Relaxed surfaces of Ca2Zn3Sn6 (Cmcm)

Miller indices refer to the conventional cell with roughly a = 6.4 Å, b = 27.3 Å, c = 6.4 Å. A slab's termination, or an adsorbate's site, needn't be the most stable one. Unless it was free, the lattice is the bulk crystal's, which may come from another functional.

A (010) slab (4 Ca, 12 Sn and 6 Zn atoms), relaxed in r2SCAN with the first 9 atoms held:
22
Lattice="6.3628 0 0 0 6.3708 0 0 0 26.992" pbc="T T F"
Sn 4.772 3.185 11.465
Sn 1.591 0 11.932
Ca 1.591 3.185 12.641
Ca 4.772 0 12.701
Zn 4.772 3.185 14.08
Sn 0.133 1.461 15.342
Sn 3.048 1.461 15.342
Sn 0.133 4.91 15.342
Sn 3.048 4.91 15.342
Ca 1.591 0 7.818
Ca 4.772 3.185 8.028
Sn 4.772 0 8.345
Sn 1.591 3.185 8.36
Zn 0.106 1.475 10.11
Zn 3.076 1.475 10.11
Zn 0.106 4.895 10.11
Zn 3.076 4.895 10.11
Sn 3.353 1.765 18.206
Sn 6.191 1.765 18.206
Sn 3.353 4.606 18.206
Sn 6.191 4.606 18.206
Zn 1.591 0 18.944

A (010) slab (4 Ca, 12 Sn and 6 Zn atoms), relaxed in r2SCAN:
22
Lattice="6.3628 0 0 0 6.3708 0 0 0 25.4942" pbc="T T F"
Sn 3.278 1.48 7.479
Sn 6.266 1.48 7.479
Sn 3.278 4.89 7.479
Sn 6.266 4.89 7.479
Zn 1.591 3.185 8.938
Sn 4.772 0 9.891
Ca 1.591 0 10.284
Ca 4.772 3.185 10.28
Sn 1.591 3.185 11.609
Zn 0 1.236 12.747
Zn 3.181 1.236 12.747
Zn 0 5.135 12.747
Zn 3.181 5.135 12.747
Sn 4.772 3.185 13.885
Ca 4.772 0 15.211
Ca 1.591 3.185 15.215
Sn 1.591 0 15.603
Zn 4.772 3.185 16.556
Sn 0.097 1.48 18.015
Sn 3.084 1.48 18.015
Sn 0.097 4.89 18.015
Sn 3.084 4.89 18.015

A (021) slab (8 Ca, 24 Sn and 12 Zn atoms), relaxed in r2SCAN with the first 21 atoms held:
44
Lattice="6.3708 0 0 3.1854 14.79 0 0 0 25.1369" pbc="T T F"
Sn 1.725 0.679 10.293
Sn 4.646 0.679 10.293
Ca 6.371 12.343 10.713
Zn 3.185 5.043 10.758
Zn 4.983 9.315 11.032
Zn 7.759 9.315 11.032
Zn 3.185 13.588 11.306
Ca 6.371 6.288 11.352
Sn 1.461 3.162 11.771
Sn 4.91 3.162 11.771
Sn 3.185 7.403 11.883
Sn 6.371 10.28 13.254
Sn 4.91 13.986 13.406
Sn 7.831 13.986 13.406
Ca 3.185 10.92 13.559
Zn 4.983 7.947 13.904
Zn 7.759 7.947 13.904
Ca 3.185 4.974 14.249
Sn 1.461 1.908 14.403
Sn 4.91 1.908 14.403
Sn 6.371 5.614 14.554
Sn 6.369 12.804 7.338
Sn 1.654 1.849 7.613
Sn 4.719 1.85 7.614
Ca 3.185 13.592 7.972
Zn 5.031 10.721 8.361
Zn 7.709 10.723 8.362
Sn 1.531 4.657 8.59
Sn 4.839 4.66 8.589
Sn 6.37 8.362 8.592
Ca 3.184 7.7 8.685
Sn 3.185 11.183 10.237
Sn 4.94 12.826 16.12
Sn 7.803 12.826 16.119
Sn 3.186 8.459 16.158
Ca 6.372 9.651 16.349
Zn 3.186 2.712 16.468
Zn 3.186 10.969 16.72
Zn 5.101 6.691 16.775
Zn 7.643 6.69 16.774
Ca 6.371 3.719 17.087
Sn 1.539 0.664 17.343
Sn 4.831 0.665 17.343
Sn 3.186 5.042 17.7

A (110) slab (8 Ca, 24 Sn and 12 Zn atoms), relaxed in r2SCAN with the first 20 atoms held:
44
Lattice="6.3628 0 0 0 13.7261 0 0 0 26.5878" pbc="T T F"
Ca 1.591 4.742 10.929
Sn 4.772 3.994 11.107
Sn 0.133 10.511 11.325
Sn 3.048 10.511 11.325
Sn 3.315 7.651 11.736
Sn 6.23 7.651 11.736
Sn 1.591 0.441 11.955
Ca 4.772 13.419 12.133
Zn 0 2.54 12.881
Zn 3.181 2.54 12.881
Zn 1.591 6.823 13.707
Ca 4.772 5.423 14.041
Sn 0.133 11.189 14.167
Sn 3.048 11.189 14.167
Sn 1.591 4.28 14.314
Sn 4.772 1.634 14.945
Sn 3.315 8.451 15.092
Sn 6.23 8.451 15.092
Ca 1.591 0.491 15.218
Zn 4.772 12.817 15.552
Zn 1.591 5.041 7.908
Sn 1.591 2.413 7.968
Ca 4.772 3.754 8.018
Sn 0.016 9.772 8.052
Sn 3.166 9.772 8.052
Sn 4.772 0.424 8.591
Sn 3.318 6.937 8.83
Sn 6.226 6.937 8.83
Ca 1.591 12.78 9.035
Zn 4.772 11.611 9.422
Zn 0.048 1.918 10.23
Zn 3.134 1.918 10.23
Zn 3.239 3.447 16.314
Zn 6.306 3.447 16.314
Ca 1.591 6.174 17.02
Sn 4.772 5.686 17.438
Sn 0.056 11.944 17.617
Sn 3.125 11.944 17.617
Sn 3.224 9.023 17.977
Sn 6.32 9.023 17.977
Ca 4.772 1.036 18.114
Sn 1.591 2.18 18.364
Zn 3.515 3.832 18.95
Zn 6.03 3.832 18.95
